Relaxed point defects in Ni2SiO4 (Fd-3m)

Each is one defect in a periodic cell, named by the atoms that it adds and removes. Nearby atoms may have rearranged, and its site needn't be the most stable one. Unless it was free, the lattice is the bulk crystal's, which may come from another functional.

One O vacancy (Ni32O63Si16), relaxed in r2SCAN+U:
111
Lattice="-8.0573 0 -8.0573 0 -8.0573 8.0573 -8.0573 8.0573 0" pbc="T T T"
O -10.103 1.96 -6.098
O -14.155 6.012 -6.098
O -8.117 -0.059 -6.005
O -12.135 3.98 -5.991
Ni -10.065 4.018 -6.044
Ni -12.096 6.05 -6.044
Si -9.068 -1.01 -5.036
Si -13.092 3.023 -5.034
O -8.109 -1.962 -4.08
O -10.02 -0.051 -4.08
O -12.135 2.066 -4.078
O -14.049 3.98 -4.078
Ni -6.045 -2.007 -4.038
Ni -4.035 0.001 -4.034
O -6.098 0.066 -4.007
Ni -10.065 2.013 -4.039
O -7.992 1.96 -4.007
Ni -8.057 4.023 -4.034
O -10.123 4.077 -3.979
O -12.038 5.992 -3.979
Si -7.046 1.012 -3.03
Si -11.082 5.033 -3.025
O -10.124 -2.066 -2.067
O -8.003 0.055 -2.075
O -6.095 1.963 -2.068
O -12.038 4.077 -2.066
O -10.126 5.989 -2.069
O -8.109 -4.079 -1.961
Ni -6.045 -4.038 -2.007
Ni -8.059 -2.015 -2.015
O -5.996 -1.966 -1.965
O -12.137 -0.051 -1.961
O -4.087 -0.052 -1.967
Ni -10.072 -0.001 -2.015
O -14.155 1.961 -2.046
Ni -12.096 2.013 -2.007
Ni -4.029 2.015 -2.015
O -10.023 2.062 -1.965
O -8.11 3.971 -1.967
Ni -6.043 4.029 -2.015
Ni -8.061 6.038 -2.019
Ni -10.078 8.054 -2.019
Si -9.068 -5.036 -1.01
Si -13.094 -1.01 -1.01
Si -5.04 -1.008 -1.008
Si -9.066 3.018 -1.008
O -8.117 -6.005 -0.06
O -10.02 -4.08 -0.051
O -12.138 -1.962 -0.051
O -4.087 -1.967 -0.053
O -14.063 -0.059 -0.06
O -5.995 -0.051 -0.051
O -8.108 2.063 -0.051
O -10.025 3.971 -0.052
Ni -4.035 -4.034 0.001
Ni -10.073 -2.015 -0.001
Ni -8.06 -0.002 -0.002
O -2.073 0.045 0.046
Ni -6.042 2.016 0
Ni -4.03 4.028 0.001
Ni -10.078 6.037 -0.003
O -8.013 5.985 0.046
Ni -8.072 8.044 -0.014
Ni -6.073 -6.073 0.076
O -6.098 -4.008 0.068
O -8.003 -2.074 0.056
O -10.132 0.055 0.056
O -12.066 1.96 0.069
O -3.975 1.965 0.055
O -6.093 4.083 0.055
Si -7.047 -3.03 1.011
Si -11.088 1.011 1.011
Si -3.015 1.009 1.01
Si -7.049 5.042 1.009
Ni -6.073 -7.981 1.985
Ni -7.98 -6.072 1.985
O -7.991 -4.008 1.959
O -6.096 -2.067 1.962
Ni -4.032 -2.014 2.015
Ni -6.042 0.001 2.016
O -12.066 0.067 1.959
O -3.975 0.053 1.964
O -10.125 1.962 1.962
Ni -8.057 2.016 2.016
Ni -10.072 4.026 2.015
O -8.005 4.083 1.964
O -4.079 -4.079 2.062
O -10.024 -1.966 2.062
O -1.966 -1.966 2.065
O -8.109 -0.051 2.063
O -5.992 2.066 2.066
Si -5.063 -5.062 2.995
Si -9.066 -1.008 3.018
O -4.08 -5.996 3.976
Ni -2.016 -6.042 4.029
O -5.997 -4.079 3.977
Ni 0.001 -4.029 4.028
O -8.11 -1.967 3.971
Ni -6.043 -2.015 4.029
O -10.025 -0.052 3.971
Ni -4.029 0.002 4.028
O -2.065 -3.979 4.081
O -3.979 -2.064 4.081
O -6.093 0.054 4.084
O -8.004 1.965 4.084
Si -3.024 -3.023 5.034
Si -7.048 1.01 5.042
O -3.979 -3.978 5.991
O -8.013 0.046 5.984
O -1.966 -5.993 6.092
O -5.994 -1.965 6.092
